Relaxed surfaces of YbPtOs3Sb12 (R-3)

Miller indices refer to the conventional cell with roughly a = 13.2 Å, c = 8.1 Å. A slab's termination, or an adsorbate's site, needn't be the most stable one. Unless it was free, the lattice is the bulk crystal's, which may come from another functional.

A (02-21) slab (9 Os, 3 Pt, 36 Sb and 3 Yb atoms), relaxed in r2SCAN with the first 17 atoms held:
51
Lattice="9.3747 0 0 -0.0331 9.3746 0 0 0 27.9038" pbc="T T F"
Sb 1.561 3.168 12.347
Sb 7.936 3.206 12.307
Yb 4.72 4.638 12.341
Sb 7.879 6.108 12.335
Sb 1.505 6.069 12.375
Sb 4.703 1.422 13.773
Sb 4.721 7.797 13.811
Sb 7.965 9.286 13.818
Sb 1.492 9.314 13.864
Os 2.393 2.286 14.685
Pt 7.081 2.286 14.685
Os 2.377 6.973 14.685
Os 7.064 6.973 14.685
Sb 3.261 4.633 15.505
Sb 0.084 3.149 15.597
Sb 6.163 4.66 15.551
Sb 0.033 6.15 15.558
Sb 6.288 1.466 7.515
Sb 3.068 7.696 7.529
Sb 3.302 1.274 7.603
Sb 6.057 7.936 7.676
Yb 0.029 0.072 8.231
Sb -0.002 6.183 8.832
Sb 0.049 3.283 9.273
Sb 3.369 4.612 9.315
Sb 6.118 4.655 9.425
Os 2.34 2.239 9.876
Os 7.115 2.301 9.931
Os 7.06 7.002 9.945
Pt 2.339 6.982 10.027
Sb 4.734 1.452 10.789
Sb 4.728 7.873 10.847
Sb 1.476 9.344 10.92
Sb 7.88 9.327 10.884
Sb 3.304 7.891 16.942
Yb 0.211 0.172 16.965
Sb 3.282 1.427 16.988
Sb 6.225 1.359 17.028
Sb 6.25 7.832 17.004
Sb 3.301 4.567 18.542
Sb 6.18 4.587 18.593
Sb 0.01 6.073 18.572
Sb 0.061 3.134 18.654
Pt 2.429 7.002 19.212
Os 2.45 2.172 19.251
Os 7.051 2.181 19.257
Os 7.004 7.004 19.266
Sb 8.004 9.273 19.942
Sb 1.434 9.285 20.022
Sb 4.75 1.469 20.177
Sb 4.754 7.777 20.216

A (02-21) slab (9 Os, 3 Pt, 36 Sb and 3 Yb atoms), relaxed in r2SCAN with the first 22 atoms held:
51
Lattice="9.3747 0 0 -0.0331 9.3746 0 0 0 29.2743" pbc="T T F"
Sb 1.561 3.168 12.32
Sb 7.936 3.206 12.28
Yb 4.72 4.638 12.313
Sb 1.505 6.069 12.347
Sb 7.879 6.108 12.307
Sb 4.703 1.422 13.745
Sb 4.721 7.797 13.784
Sb 1.492 9.314 13.837
Sb 7.965 9.286 13.79
Os 2.393 2.286 14.657
Pt 7.081 2.286 14.657
Os 2.377 6.973 14.657
Os 7.064 6.973 14.657
Sb 3.261 4.633 15.478
Sb 6.163 4.66 15.524
Sb 0.033 6.15 15.531
Sb 0.084 3.149 15.569
Sb 3.225 1.404 16.995
Sb 6.226 1.366 17.034
Sb 6.249 7.838 17.007
Sb 3.248 7.877 16.967
Yb 0.033 9.309 17.001
Sb 6.911 7.768 7.431
Sb 6.092 1.189 7.64
Yb 0.049 0.188 8.23
Sb 3.24 0.328 8.162
Sb -0.013 6.248 8.861
Sb 0.033 3.255 9.139
Sb 3.3 4.641 9.25
Sb 6.066 4.641 9.392
Os 2.31 2.249 9.899
Os 7.082 2.291 9.893
Os 7.047 6.961 9.985
Pt 2.317 7.064 9.997
Sb 4.727 7.898 10.731
Sb 4.718 1.48 10.812
Sb 7.826 9.325 10.866
Sb 1.41 9.361 10.948
Sb 5.949 4.596 18.38
Sb 9.332 6.06 18.53
Sb 0.001 3.108 18.572
Sb 3.131 4.558 18.565
Os 2.348 2.149 19.225
Pt 2.328 7.011 19.216
Os 6.976 2.361 19.407
Os 6.948 6.837 19.406
Sb 1.306 9.285 20.043
Sb 7.871 9.275 20.028
Sb 4.654 1.381 20.145
Sb 4.656 7.819 20.218
Sb 7.252 4.598 20.934

A (01-12) slab (9 Os, 3 Pt, 36 Sb and 3 Yb atoms), relaxed in r2SCAN with the first 18 atoms held:
51
Lattice="8.1092 0 0 0 13.2344 0 0 0 27.9913" pbc="T T F"
Sb 3.743 10.945 11.966
Sb 7.165 3.346 12.643
Sb 1.694 1.034 12.694
Sb 5.478 8.855 13.242
Pt 4.093 0 13.332
Yb 0.038 6.617 13.332
Os 4.093 6.617 13.332
Sb 2.708 4.379 13.421
Sb 1.021 9.888 14.02
Sb 6.492 12.2 13.969
Sb 4.443 2.29 14.697
Sb 0.017 1.033 15.183
Sb 2.741 7.873 15.205
Os 6.802 3.309 15.251
Sb 5.478 5.584 15.318
Os 6.802 9.926 15.251
Sb 2.755 11.979 15.297
Sb 1.053 4.327 15.805
Sb 0.68 12.88 7.865
Sb 2.118 10.507 8.857
Sb 0.13 2.107 9.316
Sb 5.109 11.166 9.421
Sb 1.854 5.549 9.454
Os 6.758 13.143 9.596
Yb 2.929 0.282 10.014
Sb 3.76 3.364 9.974
Sb 7.27 8.52 10.737
Pt 7.787 5.879 10.769
Os 1.392 3.322 11.312
Sb 5.53 1.283 11.407
Sb 2.595 7.537 11.384
Os 1.421 9.845 11.368
Sb 5.376 5.287 11.519
Sb 8.094 12.063 11.459
Sb 4.478 9.912 16.422
Sb 7.124 7.633 16.589
Yb 5.361 13.107 16.901
Sb 2.659 2.259 17.122
Pt 1.462 6.674 17.071
Os 1.382 13.194 17.167
Sb 0.056 10.901 17.31
Sb 6.371 2.952 17.812
Sb 3.805 5.664 17.891
Sb 1.876 8.84 18.526
Os 4.141 3.262 18.877
Os 4.109 10.115 18.92
Sb 7.781 0.785 19.064
Sb 5.434 7.83 19.058
Sb 2.899 12.391 19.097
Sb 6.379 11.339 19.523
Sb 3.604 1.501 20.562

A (12-32) slab (12 Os, 4 Pt, 48 Sb and 4 Yb atoms), relaxed in r2SCAN with the first 30 atoms held:
68
Lattice="9.3747 0 0 -4.6542 14.8069 0 0 0 27.6784" pbc="T T F"
Yb 0.066 5.956 11.583
Pt -2.261 13.36 11.583
Os 2.427 13.36 11.583
Sb 4.754 2.427 12.012
Sb 4.736 12.223 12.118
Sb -1.393 8.96 12.579
Sb 1.509 9.012 12.568
Sb 3.282 5.476 12.933
Sb 6.282 5.502 12.982
Os 2.41 2.999 13.067
Os 7.097 2.999 13.067
Sb 1.538 0.522 13.202
Sb 7.913 0.496 13.153
Sb -1.344 11.793 13.567
Sb 1.558 11.845 13.555
Sb 4.804 8.582 14.017
Sb 0.066 3.571 14.123
Yb 4.754 0.042 14.551
Os -2.261 7.445 14.551
Pt 2.427 7.445 14.551
Sb 4.787 11.32 14.979
Sb 0.049 6.309 15.085
Sb 3.295 3.045 15.547
Sb 6.197 3.098 15.535
Sb -3.06 14.394 15.949
Sb 3.315 14.368 15.9
Os -2.244 11.892 16.035
Os 2.443 11.892 16.035
Sb -1.429 9.389 16.121
Sb 1.572 9.415 16.17
Sb -3.124 9.977 7.83
Sb 3.196 10.048 7.844
Sb 0.071 5.396 8.197
Os 2.409 4.414 8.8
Pt 7.126 4.486 8.939
Sb 4.768 3.45 9.101
Yb 4.777 12.449 9.105
Sb 0.042 8.07 9.226
Sb 1.645 0.206 9.523
Sb 7.935 0.183 9.578
Sb -1.448 11.426 9.796
Sb 1.646 11.424 9.937
Sb 3.224 6.435 10.111
Sb 6.118 6.516 10.135
Os -2.237 8.912 10.121
Os 2.321 8.878 10.126
Sb 8.049 2.842 10.648
Sb 1.557 2.931 10.627
Sb 4.737 9.441 11.157
Sb 0.104 14.506 11.276
Sb 3.318 5.82 16.467
Sb 6.28 5.864 16.456
Sb 0.105 12.628 16.881
Sb 0.128 2.704 17.075
Yb 4.782 8.512 17.234
Os 2.493 1.62 17.446
Pt 7.087 1.611 17.423
Sb 4.763 0.425 17.897
Sb 0.1 5.501 18.049
Sb -3.153 11.237 18.483
Sb 3.358 11.275 18.496
Os 2.604 6.097 18.878
Os 6.974 6.07 18.881
Sb -1.593 8.602 18.882
Sb 1.793 8.608 18.901
Sb 3.257 3.554 18.996
Sb 6.302 3.55 19.072
Sb 4.79 6.549 20.091

A (10-11) slab (12 Os, 4 Pt, 48 Sb and 4 Yb atoms), relaxed in r2SCAN with the first 28 atoms held:
68
Lattice="9.3747 0 0 0 13.2344 0 0 0 28.5342" pbc="T T F"
Sb 7.982 2.238 12.107
Sb 1.509 2.29 12.12
Sb 3.295 8.855 12.107
Sb 6.197 8.907 12.12
Pt 2.427 0 13.19
Os 7.114 0 13.19
Sb 4.804 1.255 13.222
Sb 4.736 5.362 13.158
Os 2.427 6.617 13.19
Pt 7.114 6.617 13.19
Sb 0.117 7.873 13.222
Sb 0.049 11.979 13.158
Sb 8.031 4.327 14.261
Sb 1.558 4.379 14.274
Sb 3.344 10.945 14.261
Sb 6.246 10.997 14.274
Sb 4.787 3.271 15.311
Sb 0.1 9.888 15.311
Sb 1.572 1.034 15.52
Sb 7.946 1.033 15.465
Sb 3.258 7.651 15.465
Sb 6.259 7.652 15.52
Yb 4.787 0 16.511
Os 2.443 3.309 16.511
Os 7.13 3.309 16.511
Yb 0.099 6.617 16.511
Os 2.443 9.926 16.511
Os 7.13 9.926 16.511
Sb 3.327 5.002 7.985
Sb 6.224 4.975 7.965
Sb 3.248 1.093 8.682
Sb 6.207 1.058 8.724
Sb 1.758 7.537 8.741
Sb 4.754 9.937 8.727
Sb 7.759 7.569 8.761
Sb 0.104 2.646 8.905
Os 7.139 3.332 9.851
Os 2.409 3.356 9.861
Os 2.518 9.787 9.9
Os 6.981 9.816 9.907
Yb 8.932 12.968 10.037
Yb 4.766 6.65 10.353
Sb 8.022 5.592 10.842
Sb 3.147 12.241 10.751
Sb 1.558 5.617 10.899
Sb 0.065 9.899 10.937
Sb 6.107 12.213 10.895
Sb 4.771 3.246 11.005
Sb 8.062 12.167 17.449
Sb 3.405 5.537 17.482
Sb 6.329 5.585 17.538
Sb 1.612 12.183 17.543
Sb 0.092 3.404 17.794
Sb 4.777 10.007 17.796
Sb 3.345 2.096 18.644
Sb 6.137 2.201 18.68
Sb 7.966 8.957 18.785
Sb 1.467 9.069 18.818
Pt 2.387 6.776 19.477
Pt 7.143 13.205 19.606
Sb 0.082 5.61 19.735
Os 7.121 6.741 19.663
Sb 4.717 12.206 19.715
Os 2.33 13.21 19.747
Sb 0.087 1.213 19.835
Sb 4.763 7.746 19.825
Sb 7.84 10.99 20.941
Sb 1.355 11.096 20.937
